Relaxed structures: Im-3m V(110) on Pm-3m BaZrO3(110)

4 cells of V(110) on 1 of BaZrO3(110), with [1-10] along [001]; the film is strained by −0.4% and −0.4% in the plane and +0.6% along its normal. The learned potential PET-MAD placed the film on the substrate, for up to three pairs of terminations. DFT then relaxed up to 6 Å on each side of the interface, with the rest of the substrate held and the rest of the film rigid, and the same atoms of each slab alone.

The interface (7 Ba, 21 O, 24 V and 7 Zr atoms), relaxed in r2SCAN+rVV10:
59
Lattice="4.1947 0 0 0 5.9322 0 0 0 46.08" pbc="T T F"
O 2.1 4.788 7.099
O 0.003 2.798 8.041
Ba 0.002 0.053 8.094
Zr 2.099 3.191 8.166
O 2.098 1.334 9.488
O 2.096 4.259 9.814
Zr 2.097 0.036 11.097
Ba 0.001 2.973 11.143
O 0.001 5.914 11.096
O 2.097 1.483 12.596
O 2.097 4.449 12.596
Ba 0 0 14.079
O 0 2.966 14.079
Zr 2.097 2.966 14.079
O 2.097 1.483 15.562
O 2.097 4.449 15.562
O 0 0 17.045
Zr 2.097 0 17.045
Ba 0 2.966 17.045
O 2.097 1.483 18.528
O 2.097 4.449 18.528
Ba 0 0 20.011
O 0 2.966 20.011
Zr 2.097 2.966 20.011
O 2.097 1.483 21.494
O 2.097 4.449 21.494
O 0.002 0.013 22.922
Ba 0.003 2.945 22.993
Zr 2.1 5.92 22.962
O 2.103 4.372 24.413
O 2.102 1.427 24.54
Ba 0.004 5.864 25.688
Zr 2.104 2.949 26.048
O 0.009 2.762 26.124
O 2.086 4.968 27.316
V 0.012 2.218 28.235
V 2.119 0.711 28.539
V 0.032 5.207 28.681
V 2.122 3.684 28.752
V 0.026 0.7 30.599
V 2.125 2.16 30.648
V 0.026 3.662 30.638
V 2.125 5.174 30.73
V 2.125 0.695 32.749
V 0.029 2.173 32.724
V 2.126 3.651 32.752
V 0.027 5.134 32.777
V 0.028 0.685 34.837
V 2.126 2.168 34.837
V 0.028 3.651 34.837
V 2.126 5.135 34.837
V 2.128 0.68 36.981
V 0.031 2.163 36.981
V 2.128 3.646 36.981
V 0.031 5.129 36.981
V 0.033 0.678 38.962
V 2.13 2.161 38.962
V 0.033 3.644 38.962
V 2.13 5.127 38.962

The slab of Pm-3m BaZrO3(110) alone (7 Ba, 21 O and 7 Zr atoms), relaxed in r2SCAN+rVV10:
35
Lattice="4.1947 0 0 0 5.9322 0 0 0 33.6" pbc="T T F"
O 2.1 4.788 6.855
Ba 0.002 0.053 7.849
O 0.003 2.798 7.797
Zr 2.099 3.191 7.922
O 2.098 1.334 9.243
O 2.096 4.259 9.569
Zr 2.097 0.036 10.853
Ba 0.001 2.973 10.899
O 0.001 5.914 10.852
O 2.097 1.483 12.351
O 2.097 4.449 12.351
Ba 0 0 13.834
O 0 2.966 13.834
Zr 2.097 2.966 13.834
O 2.097 1.483 15.317
O 2.097 4.449 15.317
O 0 0 16.8
Zr 2.097 0 16.8
Ba 0 2.966 16.8
O 2.097 1.483 18.283
O 2.097 4.449 18.283
Ba 0 0 19.766
O 0 2.966 19.766
Zr 2.097 2.966 19.766
O 2.097 1.483 21.25
O 2.097 4.449 21.25
Zr 2.097 0.031 22.749
Ba 0 2.971 22.694
O 0 5.92 22.74
O 2.097 4.249 24.019
O 2.098 1.325 24.362
Zr 2.097 3.178 25.666
Ba 0 0.048 25.771
O 0 2.796 25.794
O 2.098 4.768 26.741

The strained slab of Im-3m V(110) alone (24 V atoms), relaxed in r2SCAN+rVV10:
24
Lattice="4.1947 0 0 0 5.9322 0 0 0 24" pbc="T T F"
V 2.14 0.668 6.895
V 0.043 2.151 6.895
V 2.14 3.634 6.895
V 0.043 5.117 6.895
V 0.043 0.669 8.879
V 2.14 2.152 8.879
V 0.043 3.635 8.879
V 2.14 5.118 8.879
V 2.14 0.669 10.972
V 0.042 2.152 10.972
V 2.14 3.636 10.972
V 0.042 5.119 10.972
V 0.043 0.668 13.048
V 2.14 2.151 13.048
V 0.043 3.634 13.048
V 2.14 5.117 13.048
V 2.142 0.663 15.192
V 0.045 2.146 15.192
V 2.142 3.629 15.192
V 0.045 5.112 15.192
V 0.047 0.661 17.172
V 2.144 2.144 17.172
V 0.047 3.627 17.172
V 2.144 5.11 17.172
